Relaxed surfaces of Pb4Zr3TiO12 (Pm)

Miller indices refer to the conventional cell with roughly a = 4.2 Å, b = 11.7 Å, c = 5.9 Å, beta = 91.2°. A slab's termination, or an adsorbate's site, needn't be the most stable one. Unless it was free, the lattice is the bulk crystal's, which may come from another functional.

A (100) slab (36 O, 12 Pb, 3 Ti and 9 Zr atoms), relaxed in r2SCAN with the first 24 atoms held:
60
Lattice="5.8231 0 0 0 11.5918 0 0 0 27.6521" pbc="T T F"
Pb 0.012 0 11.698
Pb 2.996 3.036 11.731
Pb 0.041 5.796 11.711
Pb 2.996 8.556 11.731
O 4.684 4.447 13.332
O 4.684 7.145 13.332
O 4.812 1.397 13.367
O 1.882 1.568 13.361
O 1.911 4.397 13.358
O 1.911 7.195 13.358
O 1.882 10.024 13.361
O 4.812 10.195 13.367
Zr 3.16 0 13.577
Zr 0.272 2.948 13.585
Zr 0.272 8.644 13.585
Ti 3.174 5.796 13.669
O 3.286 5.796 15.45
O 3.385 0 15.586
O 0.433 3.018 15.592
O 0.433 8.573 15.592
Pb 5.761 0 15.909
Pb 2.922 3.036 15.941
Pb 5.79 5.796 15.921
Pb 2.922 8.556 15.941
Pb 3.321 2.84 7.445
Pb 0.414 5.839 7.439
O 4.788 4.36 8.544
O 1.924 4.362 8.56
O 1.923 1.554 8.729
O 4.791 7.072 8.715
O 4.674 1.557 8.771
O 1.823 7.072 8.762
Ti 3.298 5.934 9.147
O 1.831 10.089 9.067
O 4.754 10.135 9.069
Zr 0.388 2.813 9.238
Zr 0.357 8.769 9.321
Zr 3.265 11.458 9.327
O 3.373 5.807 10.862
O 0.469 2.957 11.141
O 3.403 0.065 11.234
O 0.449 8.534 11.228
O 4.635 1.511 17.305
O 1.737 7.105 17.342
O 1.693 1.44 17.445
O 4.493 7.271 17.432
O 1.853 4.311 17.545
O 4.651 4.509 17.49
O 4.899 10.301 17.567
O 2.045 9.862 17.661
Zr 3.149 0.059 17.873
Zr 0.196 2.932 17.93
Ti 3.085 5.772 17.913
Zr 0.212 8.618 17.87
O 2.98 6.14 19.587
O 3.473 0.192 19.786
O 5.78 2.455 19.779
O 0.588 8.457 19.759
Pb 2.738 8.339 19.976
Pb 5.358 0.607 20.709

A (100) slab (36 O, 12 Pb, 3 Ti and 9 Zr atoms), relaxed in r2SCAN with the first 24 atoms held:
60
Lattice="5.8231 0 0 0 11.5918 0 0 0 27.4963" pbc="T T F"
O 3.286 5.796 11.575
O 3.385 0 11.711
O 0.433 3.018 11.717
O 0.433 8.573 11.717
Pb 5.761 0 12.033
Pb 5.79 5.796 12.046
Pb 2.922 3.036 12.066
Pb 2.922 8.556 12.066
O 4.738 1.397 13.702
O 1.808 1.568 13.696
O 1.837 4.397 13.694
O 4.61 4.447 13.667
O 4.61 7.145 13.667
O 1.837 7.195 13.694
O 1.808 10.024 13.696
O 4.738 10.195 13.702
Zr 3.086 0 13.912
Zr 0.198 2.948 13.92
Zr 0.198 8.644 13.92
Ti 3.1 5.796 14.004
O 3.212 5.796 15.786
O 3.311 0 15.921
O 0.359 3.018 15.927
O 0.359 8.573 15.927
Pb 2.801 8.884 7.634
O 0.512 9.12 7.629
O 3.413 11.108 7.636
Pb 5.683 11.306 7.593
Pb 2.695 2.663 7.689
O 0.482 3.196 7.665
Pb 0.488 5.555 7.921
O 2.349 4.484 9.032
O 1.679 1.407 9.427
O 1.71 7.019 9.434
O 4.477 7.385 9.37
O 4.405 1.67 9.468
Zr 0.101 2.848 9.636
O 5.028 4.767 9.604
Zr 0.256 8.675 9.661
O 2.147 9.746 9.731
O 5.09 10.504 9.728
Zr 3.141 11.52 9.698
Ti 3.292 5.948 9.801
Pb 3.129 3.347 16.307
Pb 3.129 8.238 16.292
Pb 0.011 11.588 16.26
Pb 0.206 5.796 16.445
Zr 3.11 -0.001 17.871
O 4.723 1.404 17.912
Zr 0.278 2.921 17.926
O 1.764 4.403 17.908
O 4.614 4.385 17.919
O 1.768 7.194 17.905
O 4.617 7.201 17.915
Zr 0.277 8.67 17.925
O 4.71 10.177 17.908
O 1.764 1.502 18.035
O 1.744 10.108 18.037
Ti 3.178 5.798 18.481
O 3.172 5.803 20.099

A (021) slab (72 O, 24 Pb, 6 Ti and 18 Zr atoms), relaxed in r2SCAN with the first 40 atoms held:
120
Lattice="8.4228 0 0 -0.205 16.4305 0 0 0 25.4662" pbc="T T F"
Zr 1.898 2.296 11.608
Zr 6.109 2.296 11.608
Ti 1.931 6.363 11.638
Ti 6.142 6.363 11.638
Zr 1.736 14.567 11.627
Zr 5.948 14.567 11.627
O 3.902 2.485 11.696
O 8.113 2.485 11.696
O 1.642 4.477 11.734
O 5.854 4.477 11.734
O 3.71 6.464 11.739
O 7.921 6.464 11.739
O 1.567 8.381 11.743
O 5.778 8.381 11.743
Zr 1.795 10.441 11.679
Zr 6.007 10.441 11.679
O 1.703 0.29 11.799
O 5.914 0.29 11.799
O 1.543 12.553 11.834
O 5.754 12.553 11.834
O 3.742 14.751 11.81
O 7.953 14.751 11.81
O 3.799 10.53 11.867
O 8.011 10.53 11.867
Pb -0.004 4.265 13.444
Pb 4.207 4.265 13.444
Pb 0.016 0.009 13.49
Pb 4.227 0.009 13.49
Pb -0.075 8.245 13.511
Pb 4.137 8.245 13.511
Pb -0.107 12.286 13.639
Pb 4.105 12.286 13.639
O 1.645 2.461 13.719
O 5.857 2.461 13.719
O 1.567 6.477 13.655
O 5.778 6.477 13.655
O 1.498 14.749 13.779
O 5.709 14.749 13.779
O 1.54 10.577 13.859
O 5.751 10.577 13.859
O 1.763 0.383 7.195
O 5.965 0.378 7.194
O 1.685 8.37 7.202
O 5.894 8.37 7.199
O 3.771 10.639 7.494
O 7.983 10.638 7.497
O 3.734 14.576 7.507
O 7.946 14.579 7.504
O 3.838 6.199 7.642
O 8.051 6.195 7.633
Zr 1.69 10.34 7.621
Zr 5.899 10.338 7.623
Zr 1.656 14.816 7.577
Zr 5.868 14.814 7.578
Ti 1.998 2.176 7.716
Ti 6.187 2.168 7.72
O 3.774 2.31 7.694
O 7.965 2.303 7.699
O 1.709 4.184 7.702
O 5.92 4.193 7.717
Zr 1.786 6.418 7.69
Zr 6.001 6.419 7.691
O 1.641 12.606 7.663
O 5.853 12.606 7.666
Pb 3.801 12.554 8.92
Pb 8.012 12.553 8.92
Pb 4.008 4.225 9.125
Pb 8.212 4.215 9.112
O 1.713 2.01 9.509
O 5.916 2.001 9.514
O 1.581 14.977 9.528
O 5.79 14.978 9.529
O 1.663 6.61 9.648
O 5.873 6.613 9.649
O 1.635 10.24 9.557
O 5.842 10.237 9.558
Pb 4.172 0.235 9.83
Pb 8.392 0.258 9.822
Pb 4.071 8.265 9.974
Pb 8.292 8.284 9.984
O 1.17 4.438 15.629
O 8.007 6.999 15.583
O 5.387 8.566 15.561
O 5.424 0.262 15.656
O 3.833 2.893 15.657
O 3.614 10.953 15.655
O 1.114 12.536 15.658
O 7.893 15.136 15.67
Zr 1.848 2.269 15.811
Zr 6.093 2.273 15.811
O 3.839 6.226 15.848
Zr 1.822 6.412 15.793
Zr 6.024 6.384 15.795
O 1.92 8.574 15.825
Ti 1.846 10.444 15.815
Ti 6.091 10.423 15.79
Zr 5.906 14.546 15.843
O 6.264 4.396 15.935
O 7.867 10.206 15.862
O 6.018 12.48 15.888
Zr 1.726 14.575 15.869
O 2.119 0.259 15.963
O 8.089 1.995 15.969
O 3.724 14.239 16.003
Pb 8.195 8.183 17.636
Pb 4.303 8.4 17.628
O 5.537 10.338 17.584
O 1.777 10.863 17.619
Pb 3.998 12.13 17.571
Pb 4.022 3.951 17.708
Pb 0.127 4.271 17.731
O 1.241 6.322 17.714
O 6.136 7.01 17.711
Pb 0.007 12.313 17.675
Pb 4.373 0.127 17.754
O 5.471 2.143 17.759
O 1.957 2.88 17.762
O 1.086 14.395 17.781
O 6.011 15.133 17.787
Pb 8.068 16.234 17.751

A (031) slab (48 O, 16 Pb, 4 Ti and 12 Zr atoms), relaxed in r2SCAN with the first 30 atoms held:
80
Lattice="4.2114 0 0 -0.3075 20.9631 0 0 0 27.5001" pbc="T T F"
O 1.54 10.446 11.615
O 1.395 20.918 11.611
Pb -0.075 8.091 11.731
Zr 1.634 18.773 11.864
O 3.639 18.989 12.007
O 1.567 6.385 12.218
Pb -0.004 4.175 12.445
O 1.44 16.838 12.461
Zr 1.693 14.736 12.723
O 3.697 14.861 12.89
O 1.645 2.46 13.069
O 1.464 12.728 13.19
Pb 0.016 0.01 13.324
Ti 1.828 10.729 13.482
O 3.607 10.849 13.561
O 1.54 8.899 13.947
O 1.395 19.373 13.939
Zr 1.795 6.736 14.249
O 3.799 6.938 14.3
Pb -0.209 16.93 14.284
O 1.6 4.806 14.83
O 1.437 15.297 14.834
Pb -0.177 12.942 14.95
Zr 1.839 2.661 15.083
O 3.844 2.877 15.227
O 1.464 11.236 15.438
O 1.645 0.726 15.681
Pb -0.107 9.026 15.664
Zr 1.59 19.587 15.943
O 3.594 19.712 16.11
O 1.589 19.95 7.348
O 1.752 8.992 7.555
Pb 0.239 7.434 7.843
O 3.782 17.842 7.842
Zr 1.744 18.062 7.935
O 1.591 5.555 8.443
O 1.632 15.95 8.36
O 3.77 14.034 8.648
Pb -0.001 20.762 8.565
Pb 0.216 3.669 8.785
Zr 1.718 13.892 8.828
O 1.569 1.745 8.994
O 1.584 11.887 9.095
Zr 1.819 9.866 9.283
O 3.825 9.852 9.678
Pb 3.867 16.256 9.702
O 1.566 18.445 9.852
O 1.499 7.828 10.008
Ti 1.927 5.951 10.236
O 3.712 5.94 10.351
O 1.55 4.053 10.695
O 1.606 14.323 10.728
Zr 1.886 1.858 10.997
Pb -0.148 11.91 11.007
O 3.873 2.161 11.088
O 1.622 7.345 16.36
O 1.356 17.599 16.488
Pb 4.018 4.837 16.556
Ti 1.721 15.497 16.7
O 3.514 15.693 16.749
O 1.368 13.649 17.046
O 1.677 3.32 17.123
Pb 4.119 0.885 17.391
Zr 1.729 11.612 17.524
O 3.767 11.347 17.641
O 1.375 20.273 18.087
Pb -0.248 17.492 18.162
Zr 1.728 7.519 18.302
O 1.672 9.665 18.487
O 3.806 7.897 18.616
O 1.351 15.908 18.582
Zr 1.813 3.649 19.05
O 3.841 3.608 19.034
O 1.702 5.684 19.019
Pb 0.169 13.984 19.149
O 1.596 12.337 19.409
Pb 3.833 10.079 19.593
O 1.722 1.626 19.712
Ti 1.624 20.844 19.792
O 3.318 20.507 20.135
